Relaxed structures: Fm-3m BaSe(100) on R-3m RbLaSe2(10-14)

2 cells of BaSe(100) on 1 of RbLaSe2(10-14), with [011] along [1-210]; the film is strained by +0.7% and −4.9% in the plane and +0.9% along its normal. The learned potential PET-MAD placed the film on the substrate, for up to three pairs of terminations. DFT then relaxed up to 6 Å on each side of the interface, with the rest of the substrate held and the rest of the film rigid, and the same atoms of each slab alone.

The interface (12 Ba, 6 La, 6 Rb and 24 Se atoms), relaxed in r2SCAN+rVV10:
48
Lattice="4.4428 0 0 0 9.4079 0 0 0 50.4" pbc="T T F"
Se 0 1.649 7.152
Rb 2.224 8.343 7.231
La 2.22 3.541 7.533
Se 4.439 5.635 7.54
Se 2.219 3.689 10.436
Rb 4.442 1.017 10.538
La 4.44 5.773 10.528
Se 2.215 7.802 10.726
Se 0 5.765 13.568
Rb 2.221 3.114 13.762
La 2.221 7.818 13.762
Se 0 0.463 13.957
Se 2.221 7.863 16.793
La 0 0.508 16.988
Rb 0 5.212 16.988
Se 2.221 2.561 17.182
Se 0.004 0.529 19.999
La 2.226 2.576 20.222
Rb 2.232 7.263 20.159
Se 0.004 4.604 20.402
Se 2.224 2.619 23.294
Rb 0 9.348 23.346
La 0.003 4.725 23.436
Se 2.224 6.707 23.484
Se 0.005 4.628 26.543
Ba 2.226 2.252 26.629
Ba 2.226 7.031 26.688
Se 0.005 9.355 26.755
Se 2.227 2.3 29.966
Ba 0.005 4.632 29.968
Se 2.227 6.973 29.996
Ba 0.005 9.345 30
Ba 2.226 2.285 33.304
Se 0.005 4.637 33.304
Ba 2.226 6.989 33.304
Se 0.005 9.341 33.304
Se 2.226 2.285 36.638
Ba 0.005 4.637 36.638
Se 2.226 6.989 36.638
Ba 0.005 9.341 36.638
Ba 2.229 2.29 39.976
Se 0.008 4.644 39.973
Ba 2.229 6.994 39.976
Se 0.008 9.348 39.973
Ba 0.01 4.641 43.235
Ba 0.01 9.345 43.235
Se 2.232 2.291 43.254
Se 2.232 6.995 43.254

The strained slab of Fm-3m BaSe(100) alone (12 Ba and 12 Se atoms), relaxed in r2SCAN+rVV10:
24
Lattice="4.4428 0 0 0 9.4079 0 0 0 30.24" pbc="T T F"
Se 0.012 4.64 6.838
Se 0.011 9.344 6.835
Ba 2.233 2.288 6.855
Ba 2.233 6.992 6.858
Se 2.227 2.288 10.121
Ba 0.005 4.639 10.117
Se 2.227 6.994 10.121
Ba 0.005 9.344 10.116
Ba 2.226 2.283 13.455
Se 0.004 4.635 13.455
Ba 2.226 6.987 13.455
Se 0.004 9.338 13.455
Se 2.226 2.283 16.789
Ba 0.004 4.635 16.789
Se 2.226 6.987 16.789
Ba 0.004 9.338 16.789
Ba 2.229 2.288 20.127
Se 0.008 4.641 20.124
Ba 2.229 6.992 20.127
Se 0.008 9.345 20.124
Se 2.231 2.288 23.405
Ba 0.01 4.639 23.386
Se 2.231 6.992 23.405
Ba 0.01 9.343 23.386
